Relaxed structures: bilayer IrNiTe4

The layers stand free in vacuum.

One layer alone (IrNiTe4), relaxed in r2SCAN+rVV10:
6
Lattice="3.9088 0 0 0 6.6358 0 0 0 22.68" pbc="T T F"
Te 1.954 5.548 12.635
Te 0 2.325 12.742
Ir 0 0.032 14.054
Ni 1.954 3.35 14.056
Te 0 4.375 15.37
Te 1.954 1.149 15.477
